Relaxed surfaces of ZrVO4 (P2/c)

Miller indices refer to the conventional cell with roughly a = 4.9 Å, b = 5.2 Å, c = 5.1 Å, beta = 97.3°. A slab's termination, or an adsorbate's site, needn't be the most stable one. Unless it was free, the lattice is the bulk crystal's, which may come from another functional.

A (101) slab (32 O, 8 V and 8 Zr atoms, net moment 8 μB), relaxed in r2SCAN+rVV10 with the first 22 atoms held:
48
Lattice="5.1362 0 0 0 7.3964 0 0 0 26.9731" pbc="T T F"
O 2.233 0.977 11
V 1.56 2.746 11.04
Zr 1.229 6.445 11.04
O 2.233 4.515 11.08
O 4.725 0.488 11.317
O 0.411 3.101 12.394
O 2.904 6.47 12.631
V 3.577 0.842 12.671
O 2.904 2.611 12.711
Zr 3.908 4.541 12.671
O 0.411 5.98 12.948
O 4.725 1.197 14.025
O 2.233 0.708 14.342
Zr 1.229 2.637 14.302
O 2.233 4.566 14.262
V 1.56 6.335 14.302
O 4.725 4.077 14.579
O 0.411 6.69 15.656
Zr 3.908 0.733 15.933
O 2.904 2.662 15.894
V 3.577 4.431 15.933
O 2.904 6.2 15.973
O 4.876 1.564 7.477
O 2.071 4.883 7.514
O 2.344 0.814 7.699
Zr 1.124 2.841 7.922
O 4.742 4.286 8.023
V 1.754 6.553 7.972
O 0.391 6.864 9.097
Zr 3.967 0.992 9.232
O 2.845 2.88 9.276
V 3.664 4.641 9.304
O 2.907 6.413 9.447
O 0.341 2.425 9.735
O 4.727 4.983 10.737
O 0.41 2.195 16.236
O 4.795 4.752 17.238
O 2.23 0.765 17.526
V 1.473 2.536 17.669
O 2.291 4.298 17.697
Zr 1.169 6.185 17.742
O 4.745 0.314 17.877
V 3.382 0.625 19.001
O 0.394 2.891 18.95
Zr 4.012 4.337 19.051
O 2.793 6.363 19.275
O 3.065 2.295 19.459
O 0.261 5.614 19.497

A (101) slab (48 O, 12 V and 12 Zr atoms, net moment 12 μB), relaxed in r2SCAN+rVV10 with the first 24 atoms held:
72
Lattice="5.1362 0 0 0 7.3964 0 0 0 33.4982" pbc="T T F"
O 4.725 1.197 14.025
O 2.233 0.708 14.342
Zr 1.229 2.637 14.302
O 2.233 4.566 14.262
V 1.56 6.335 14.302
O 4.725 4.077 14.579
O 0.411 6.69 15.656
Zr 3.908 0.733 15.933
O 2.904 2.662 15.894
V 3.577 4.431 15.933
O 2.904 6.2 15.973
O 0.411 2.173 16.211
O 4.725 4.786 17.288
O 2.233 0.759 17.525
V 1.56 2.527 17.565
O 2.233 4.296 17.605
Zr 1.229 6.226 17.565
O 4.725 0.269 17.842
O 0.411 2.882 18.919
V 3.577 0.624 19.196
O 2.904 2.393 19.236
Zr 3.908 4.322 19.196
O 2.904 6.251 19.156
O 0.411 5.762 19.473
O 4.948 1.584 7.483
O 2.163 4.863 7.633
O 2.395 0.828 7.696
Zr 1.212 2.837 7.983
O 4.808 4.306 8.035
V 1.821 6.573 8.011
O 0.439 6.86 9.098
Zr 4.035 1.018 9.211
O 2.937 2.864 9.315
V 3.693 4.662 9.255
O 2.956 6.455 9.476
O 0.426 2.429 9.768
O 4.739 4.991 10.745
O 2.198 0.984 11.055
V 1.64 2.755 11.128
O 2.245 4.512 11.068
Zr 1.208 6.444 11.088
O 4.696 0.477 11.257
O 0.426 3.098 12.41
V 3.6 0.828 12.635
Zr 3.913 4.544 12.645
O 2.89 6.461 12.623
O 2.927 2.619 12.723
O 0.386 5.993 12.95
O 4.75 0.966 20.549
O 2.21 4.34 20.775
O 2.247 0.497 20.875
Zr 1.223 2.414 20.853
V 1.536 6.131 20.863
O 4.711 3.861 21.088
O 0.44 6.482 22.242
Zr 3.928 0.515 22.41
O 2.891 2.447 22.43
V 3.496 4.204 22.37
O 2.938 5.975 22.443
O 0.397 1.968 22.753
O 4.711 4.53 23.73
O 2.181 0.504 24.022
V 1.443 2.296 24.243
O 2.199 4.094 24.183
Zr 1.101 5.94 24.287
O 4.697 0.098 24.401
V 3.316 0.385 25.487
O 0.328 2.652 25.463
Zr 3.925 4.122 25.515
O 2.741 6.131 25.802
O 2.973 2.096 25.865
O 0.188 5.375 26.016
